Relaxed surfaces of Sc3B2CFH (P3m1)

Miller indices refer to the conventional cell with roughly a = 3.2 Å, c = 9.7 Å. A slab's termination, or an adsorbate's site, needn't be the most stable one. Unless it was free, the lattice is the bulk crystal's, which may come from another functional.

A (0001) slab (4 B, 2 C, 2 F, 2 H and 6 Sc atoms), relaxed in r2SCAN with the first 8 atoms held:
16
Lattice="3.2273 0 0 -1.6136 2.7949 0 0 0 32.8666" pbc="T T F"
Sc 0 0 11.895
C 1.614 0.932 13.204
Sc 0 1.863 14.423
F 0 0 15.645
H 0 1.863 17.222
Sc 0 0 18.054
B 1.614 0.932 19.728
B 0 1.863 19.795
H 0 1.863 7.279
Sc 0 0 8.326
B 1.614 0.932 9.956
B 0 1.863 10.019
Sc 0 0 21.697
C 1.614 0.932 22.968
Sc 0 1.863 24.239
F 0 0 25.377

A (10-12) slab (20 B, 10 C, 10 F, 10 H and 30 Sc atoms), relaxed in r2SCAN with the first 26 atoms held:
80
Lattice="3.2273 0 0 0 22.5157 0 0 0 27.0302" pbc="T T F"
Sc 0 5.655 11.906
B 1.614 7.571 11.929
Sc 0 16.913 11.906
B 1.614 18.829 11.929
H 1.614 4.471 12.302
H 1.614 15.729 12.302
F 1.614 2.177 13.136
F 1.614 13.434 13.136
Sc 0 0.654 13.338
Sc 0 11.911 13.338
C 1.614 10.391 13.542
C 1.614 21.649 13.542
B 1.614 6.705 13.58
B 1.614 17.962 13.58
Sc 0 8.792 13.7
Sc 0 20.05 13.7
Sc 1.614 4.268 14.332
Sc 1.614 15.526 14.332
B 0 6.184 14.355
B 0 17.442 14.355
H 0 3.083 14.728
H 0 14.341 14.728
F 0 0.789 15.562
F 0 12.047 15.562
Sc 1.614 10.524 15.764
Sc 1.614 21.782 15.764
H 1.614 10.135 7.894
F 1.614 16.271 8.13
F 1.614 5.065 8.157
Sc 0 3.521 8.537
Sc 0 14.768 8.541
C 1.614 2.029 8.672
C 1.614 13.264 8.671
Sc 0 0.395 8.84
Sc 0 11.645 8.837
B 1.614 9.425 8.94
B 1.614 20.673 9.038
Sc 1.614 7.024 9.506
Sc 1.614 18.271 9.518
B 0 20.228 9.491
B 0 9.003 9.598
H 0 5.875 9.869
H 0 17.084 9.867
F 0 3.614 10.645
F 0 14.847 10.656
Sc 1.614 2.083 10.921
Sc 1.614 13.321 10.915
C 0 0.574 11.102
C 0 11.82 11.091
B 0 8.108 11.178
B 0 19.329 11.19
Sc 1.614 10.184 11.302
Sc 1.614 21.466 11.289
B 0 5.303 15.981
B 0 16.584 15.987
Sc 1.614 7.358 16.148
C 0 9.033 16.063
C 0 20.316 16.123
Sc 1.614 18.649 16.177
Sc 0 2.745 16.621
Sc 0 14.019 16.628
B 1.614 4.73 16.725
B 1.614 16.032 16.719
H 1.614 1.359 17.208
H 1.614 12.73 17.217
B 1.614 3.799 18.283
Sc 0 8.942 18.303
B 1.614 15.123 18.34
C 1.614 7.398 18.406
C 1.614 18.71 18.45
Sc 0 20.213 18.377
Sc 0 5.868 18.505
Sc 0 17.164 18.505
F 1.614 10.547 18.572
B 0 14.635 18.835
B 0 3.245 18.885
F 1.614 21.895 19.044
Sc 1.614 1.551 19.156
Sc 1.614 12.762 19.227
H 0 12.183 20.233

A (10-12) slab (10 B, 5 C, 5 F, 5 H and 15 Sc atoms), relaxed in r2SCAN with the first 16 atoms held:
40
Lattice="3.2273 0 0 0 11.2579 0 0 0 26.1961" pbc="T T F"
Sc 1.614 7.043 11.072
B 0 8.959 11.095
H 0 5.859 11.468
F 0 3.564 12.302
Sc 1.614 2.041 12.504
C 0 0.521 12.708
B 0 8.092 12.746
Sc 1.614 10.179 12.866
Sc 0 5.655 13.498
B 1.614 7.571 13.521
H 1.614 4.471 13.894
F 1.614 2.177 14.728
Sc 0 0.654 14.93
C 1.614 10.391 15.134
B 1.614 6.705 15.172
Sc 0 8.792 15.292
F 0 6.421 7.284
Sc 1.614 4.923 7.72
C 0 3.415 7.847
Sc 1.614 1.791 8.005
B 0 10.79 8.203
B 1.614 10.35 8.647
Sc 0 8.389 8.682
H 1.614 7.192 9.028
F 1.614 4.972 9.839
Sc 0 3.461 10.09
C 1.614 1.95 10.267
B 1.614 9.447 10.347
Sc 0 0.336 10.458
Sc 1.614 4.173 15.799
B 0 6.188 15.898
H 0 2.954 16.353
Sc 1.614 10.389 17.417
F 0 0.734 17.486
B 0 5.293 17.517
C 0 8.873 17.549
Sc 1.614 7.339 17.663
B 1.614 4.795 18.011
Sc 0 2.937 18.361
H 1.614 2.194 19.288

A (10-11) slab (8 B, 4 C, 4 F, 4 H and 12 Sc atoms), relaxed in r2SCAN with the first 13 atoms held:
32
Lattice="3.2273 0 0 1.6136 10.1639 0 0 0 25.2675" pbc="T T F"
F 1.614 6.254 10.787
B 1.614 0.272 11.014
Sc 3.227 4.823 11.347
Sc 1.614 8.57 11.45
C 1.614 3.395 11.908
H 3.227 7.514 12.117
Sc 3.227 1.88 12.443
B 3.227 9.988 12.824
F 3.227 5.485 13.474
B 1.614 9.667 13.702
Sc 1.614 4.054 14.034
Sc 3.227 7.801 14.137
C 3.227 2.626 14.595
B 1.614 1.031 7.945
F 3.227 7.155 7.862
B 3.227 0.952 8.366
Sc 1.614 5.786 8.73
Sc 3.227 9.08 8.857
C 3.227 4.395 9.185
H 1.614 8.104 9.463
Sc 1.614 2.827 9.614
B 3.227 0.553 10.164
H 1.614 6.704 14.891
Sc 1.614 1.071 15.089
B 1.614 9.234 15.473
B 3.227 8.891 16.269
F 1.614 4.68 16.357
Sc 3.227 3.177 16.759
Sc 1.614 7.056 16.848
C 1.614 1.709 17.306
Sc 3.227 0.288 17.675
H 3.227 6.282 17.784

A (21-32) slab (20 B, 10 C, 10 F, 10 H and 30 Sc atoms), relaxed in r2SCAN with the first 32 atoms held:
80
Lattice="8.5385 0 0 -2.4396 9.9979 0 0 0 25.0663" pbc="T T F"
H 1.22 7.937 10.548
F 4.879 6.246 10.903
Sc 6.709 4.977 10.989
B 3.659 0.454 11.091
Sc 1.83 2.357 11.143
C 0 3.712 11.075
B 5.489 0.314 11.421
Sc 4.879 8.601 11.412
H -1.83 7.713 11.58
F 1.83 6.023 11.935
Sc 3.659 4.754 12.021
B 0.61 0.23 12.124
C 5.489 3.489 12.108
Sc 7.319 2.134 12.175
Sc 1.83 8.377 12.444
B 2.44 0.09 12.454
H 3.659 7.49 12.613
F -1.22 5.799 12.968
C 2.44 3.265 13.14
Sc 0.61 4.531 13.054
B 6.099 0.007 13.156
Sc 4.269 1.911 13.208
Sc -1.22 8.154 13.477
B 5.489 9.865 13.486
H 0.61 7.267 13.645
F 4.269 5.576 14
Sc 6.099 4.308 14.086
Sc 1.22 1.688 14.24
C -0.61 3.042 14.173
B 0.61 9.782 14.189
Sc 4.269 7.931 14.509
B 2.44 9.642 14.519
H 3.932 1.478 7.155
F 5.405 6.327 7.261
Sc -1.231 5.537 7.883
C 0.554 4.221 7.981
Sc 2.266 2.842 8.067
B 4.287 1.038 8.267
Sc 5.585 9.622 8.331
H -1.57 8.209 8.502
B 5.939 0.892 8.603
F 2.515 6.839 8.811
Sc 4.369 5.564 8.924
Sc -0.676 2.799 9.017
C 6.105 4.266 9.055
B 1.255 0.923 9.248
H 4.506 8.18 9.352
Sc 2.508 8.902 9.387
B 3.024 0.796 9.467
F -0.552 6.459 9.718
Sc 1.242 5.201 9.777
C 3.095 3.984 9.859
B 6.706 0.657 10.127
Sc 4.876 2.647 10.06
Sc -0.635 8.785 10.304
B 0.01 0.541 10.473
H 6.144 7.048 14.771
F 1.324 5.362 15.006
Sc 3.029 4.051 15.149
B 6.096 9.586 15.19
Sc 6.717 1.452 15.321
C 4.897 2.866 15.406
Sc 1.23 7.56 15.525
B -0.653 9.412 15.523
Sc 3.597 1.224 16.215
Sc 0.053 3.885 16.18
F 6.619 5.132 16.19
H 3.222 6.585 16.173
B 3.068 9.353 16.168
C 1.834 2.553 16.263
B 4.914 9.185 16.402
Sc -1.818 7.491 16.638
H -0.056 6.466 16.661
B 0.19 9.193 17.01
C 7.412 2.439 17.232
Sc 5.734 3.603 17.237
B 1.744 9.101 17.237
Sc 0.537 1.047 17.302
Sc 3.805 7.772 17.702
F 5.412 6.537 18.112

A (21-33) slab (22 B, 11 C, 11 F, 11 H and 33 Sc atoms), relaxed in r2SCAN with the first 32 atoms held:
88
Lattice="8.5385 0 0 0.6099 10.2731 0 0 0 25.3429" pbc="T T F"
Sc 7.929 2.403 10.707
H 7.319 8.014 10.676
B 3.049 0.341 10.779
C 6.099 3.757 10.776
Sc 4.269 5.025 10.817
F 2.44 6.296 10.859
B 6.709 0.188 11.469
Sc 2.44 8.587 11.602
Sc 4.879 2.077 11.712
H 4.269 7.688 11.681
B 8.539 0.015 11.784
C 3.049 3.431 11.781
Sc 1.22 4.699 11.822
F 7.929 5.97 11.864
B 4.269 10.135 12.474
Sc 7.929 8.261 12.607
Sc 1.83 1.751 12.717
H 1.22 7.362 12.685
C 8.539 3.105 12.786
Sc 6.709 4.373 12.827
B 6.099 9.963 12.788
F 4.879 5.644 12.869
B 1.22 9.809 13.479
Sc 4.879 7.936 13.612
Sc 7.319 1.425 13.722
H 6.709 7.036 13.69
C 5.489 2.78 13.791
Sc 3.659 4.047 13.832
B 3.049 9.637 13.793
F 1.83 5.318 13.873
B 6.709 9.484 14.484
Sc 1.83 7.61 14.617
H 4.896 8.646 7.615
Sc 8.325 3.262 7.724
F 2.919 7.282 7.665
Sc 6.12 10.243 7.661
C 6.638 4.633 7.763
Sc 4.904 5.967 7.782
B 1.923 1.251 7.922
B 3.494 1.216 8.024
Sc 5.404 3.094 8.641
Sc 3.13 9.35 8.571
B 7.343 1.138 8.65
B 0.554 0.976 8.832
C 3.646 4.585 8.758
F 8.625 7.068 8.827
H 6.724 8.779 8.764
Sc 1.888 5.848 8.889
B 4.276 0.786 9.532
C 0.623 4.159 9.601
Sc 8.501 9.165 9.591
Sc 2.435 2.817 9.658
Sc 7.328 5.42 9.666
F 5.457 6.719 9.68
H 1.875 8.318 9.687
B 6.129 0.735 9.884
B 1.239 0.518 10.49
Sc 5.541 8.901 10.568
Sc 4.255 1.107 14.72
H 3.582 6.687 14.712
C 2.446 2.511 14.848
Sc 0.623 3.718 14.845
B 8.521 9.311 14.765
F 7.302 4.966 15.03
H 5.485 6.707 15.139
Sc 7.325 7.153 15.481
B 3.655 9.16 15.458
Sc 1.225 0.742 15.797
H 0.691 6.327 15.758
B 5.44 9.058 15.775
C 7.958 2.092 15.93
Sc 6.114 3.319 16.056
F 4.39 4.715 16.244
B 0.645 8.821 16.445
Sc 4.226 6.97 16.603
B 2.441 8.591 16.632
Sc 6.66 0.375 16.666
C 4.883 1.645 16.848
Sc 3.112 3.009 16.941
B 6.288 8.502 17.178
F 1.274 4.446 17.276
B 7.848 8.424 17.39
Sc 1.339 6.8 17.584
Sc 3.54 0.09 17.74
C 1.886 1.496 17.772
Sc 8.688 2.751 17.842
F 7.052 4.084 17.831
H 3.136 6.159 18.134
